Relaxed structures: Hg0.1875Zn0.6875Cd0.125S0.1875Te0.8125/InAs0.5P0.1875Sb0.3125 on CdSe0.75Te0.25(110)

Each layer is strained to the substrate's lattice, and an alloy is one quasirandom cell.

Bulk Hg0.1875Zn0.6875Cd0.125S0.1875Te0.8125, strained in its (110) plane (2 Cd, 3 Hg, 3 S, 13 Te and 11 Zn atoms), relaxed in r2SCAN+rVV10:
32
Lattice="8.795 0 0 0 12.438 0 0 0 8.4788" pbc="T T T"
Zn 4.457 0.033 1.03
Te 2.299 4.655 0.998
Zn 4.47 6.193 1.039
Hg 8.741 6.226 1.004
Te 2.266 10.949 0.997
Hg 8.702 0.138 1.144
Te 6.51 4.538 1.079
Te 6.505 10.811 1.077
Te 4.566 1.478 3.241
Te 4.55 7.643 3.231
Cd 2.238 9.212 3.212
S 8.599 1.686 3.271
Hg 2.123 2.941 3.253
Te 8.624 7.792 3.329
Zn 6.715 3.124 3.368
Zn 6.522 9.416 3.368
Cd 8.585 12.405 5.198
S 6.61 4.643 5.294
Zn 4.608 6.029 5.317
Zn 8.575 6.079 5.339
S 6.482 10.828 5.3
Zn 4.593 12.288 5.314
Te 2.184 4.791 5.369
Te 2.273 10.992 5.355
Zn 6.572 3.252 7.24
Zn 6.551 9.429 7.25
Te 4.486 1.573 7.344
Te 8.769 1.783 7.35
Te 8.745 7.923 7.261
Zn 2.283 3.09 7.354
Te 4.452 7.758 7.369
Zn 2.241 9.31 7.367

Bulk InAs0.5P0.1875Sb0.3125, strained in its (110) plane (8 As, 16 In, 3 P and 5 Sb atoms), relaxed in r2SCAN+rVV10:
32
Lattice="8.795 0 0 0 12.438 0 0 0 8.7178" pbc="T T T"
In 0.09 6.211 0.999
In 4.4 0.218 1.128
In 8.791 0.175 1.108
As 2.221 4.614 1.108
Sb 6.584 4.62 1.103
Sb 2.213 10.935 1.106
Sb 6.58 10.932 1.102
In 4.318 6.261 1.236
As 0.01 1.581 3.332
P 4.388 1.571 3.334
In 2.231 3.058 3.299
Sb 0.004 7.77 3.31
P 4.393 7.76 3.342
In 6.562 2.989 3.369
In 2.333 9.306 3.379
In 6.464 9.327 3.402
In 4.394 6.128 5.339
As 2.216 4.616 5.436
As 6.578 4.617 5.431
As 2.211 10.949 5.428
P 6.579 10.937 5.426
In 4.426 12.433 5.421
In 8.76 12.387 5.42
In 0.002 6.074 5.509
In 6.575 3.034 7.526
In 2.116 9.36 7.516
In 6.673 9.379 7.486
As 0.012 1.572 7.563
As 4.386 1.565 7.572
In 2.224 3.104 7.606
As 0.003 7.761 7.557
Sb 4.392 7.763 7.593

A superlattice of the two layers (16 As, 4 Cd, 6 Hg, 32 In, 6 P, 6 S, 10 Sb, 26 Te and 22 Zn atoms), relaxed in r2SCAN:
128
Lattice="8.795 0 0 0 12.438 0 0 0 34.3933" pbc="T T T"
Hg 8.713 6.429 0.812
Zn 4.446 0.069 0.938
Hg 8.687 0.353 0.957
Te 2.22 4.658 1.026
Zn 4.46 6.098 1.066
Te 2.222 11.038 1.095
Te 6.59 4.54 1.189
Te 6.548 10.894 1.183
Te 4.57 1.47 3.217
Te 4.559 7.609 3.243
Cd 2.234 9.16 3.218
S 8.592 1.651 3.276
Hg 2.11 2.893 3.282
Te 8.612 7.756 3.316
Zn 6.732 3.094 3.438
Zn 6.53 9.401 3.41
Cd 8.597 12.374 5.198
S 6.612 4.635 5.33
Zn 4.61 6.024 5.349
S 6.476 10.817 5.323
Zn 4.589 12.283 5.301
Te 2.189 4.775 5.376
Zn 8.581 6.067 5.35
Te 2.282 10.962 5.35
Te 4.484 1.565 7.339
Zn 6.577 3.24 7.26
Te 8.743 7.907 7.271
Zn 6.544 9.414 7.26
Te 8.772 1.765 7.352
Zn 2.282 3.086 7.374
Te 4.447 7.744 7.394
Zn 2.238 9.296 7.37
Zn 4.451 0.025 9.499
Te 2.3 4.628 9.516
Zn 4.461 6.179 9.541
Hg 8.751 6.206 9.499
Te 2.27 10.931 9.475
Hg 8.707 0.112 9.62
Te 6.507 4.526 9.567
Te 6.498 10.801 9.555
Te 4.557 1.44 11.734
Te 4.545 7.629 11.729
Cd 2.235 9.202 11.695
S 8.599 1.66 11.759
Hg 2.123 2.921 11.801
Zn 6.709 3.08 11.826
Te 8.619 7.786 11.826
Zn 6.518 9.409 11.84
S 6.617 4.61 13.718
Cd 8.579 12.42 13.711
Zn 4.605 5.976 13.789
Zn 8.566 6.051 13.812
S 6.485 10.814 13.767
Te 2.243 10.971 13.845
Zn 4.57 12.247 13.818
Te 2.169 4.768 13.91
Zn 6.565 3.288 15.696
Zn 6.542 9.437 15.734
Te 4.436 1.664 15.775
Te 4.42 7.769 15.788
Te 8.729 7.811 15.809
Zn 2.192 9.278 15.848
Te 8.776 1.769 15.91
Zn 2.247 3.231 16.043
Sb 6.541 4.606 17.931
Sb 6.541 10.858 17.93
Sb 2.255 10.84 17.951
As 2.276 4.61 18.068
In 0.088 6.089 18.116
In 8.793 0.016 18.189
In 4.403 0.159 18.209
In 4.34 6.286 18.254
In 6.558 3.003 20.23
In 2.241 3.073 20.248
As 0.013 1.581 20.291
P 4.388 1.581 20.332
Sb 0.013 7.809 20.294
P 4.39 7.801 20.318
In 2.339 9.36 20.314
In 6.465 9.359 20.302
As 6.587 4.609 22.334
In 4.403 6.128 22.29
In 4.436 -0.001 22.406
As 2.213 4.625 22.387
P 6.586 10.946 22.358
As 2.208 10.972 22.387
In 8.755 12.414 22.394
In 8.793 6.087 22.465
In 6.675 9.392 24.419
As 0.01 1.595 24.526
As 4.395 1.582 24.538
In 2.229 3.113 24.547
In 6.577 3.059 24.458
As 0.004 7.776 24.508
Sb 4.397 7.772 24.54
In 2.119 9.37 24.461
In 0.096 6.229 26.658
In 4.41 0.229 26.805
In 8.792 0.193 26.776
As 2.225 4.636 26.752
Sb 6.593 4.636 26.771
Sb 6.588 10.939 26.766
Sb 2.216 10.952 26.774
In 4.326 6.274 26.905
In 2.236 3.089 28.933
As 0.016 1.599 28.996
P 4.397 1.612 28.987
Sb 0.013 7.772 28.973
P 4.395 7.783 29.003
In 2.335 9.324 29.049
In 6.573 3.028 29.059
In 6.473 9.332 29.067
In 4.394 6.212 31.037
In 4.442 0.044 31.06
As 2.245 4.642 31.069
As 6.559 4.657 31.145
As 2.245 10.968 31.101
P 6.564 10.959 31.085
In 8.764 12.367 31.055
In 0.012 6.079 31.179
As 0.002 1.618 33.122
In 2.285 2.991 33.121
As 0.004 7.898 33.115
In 6.621 9.39 33.124
In 6.54 3.002 33.187
In 2.191 9.376 33.188
As 4.422 1.441 33.306
Sb 4.416 7.699 33.393
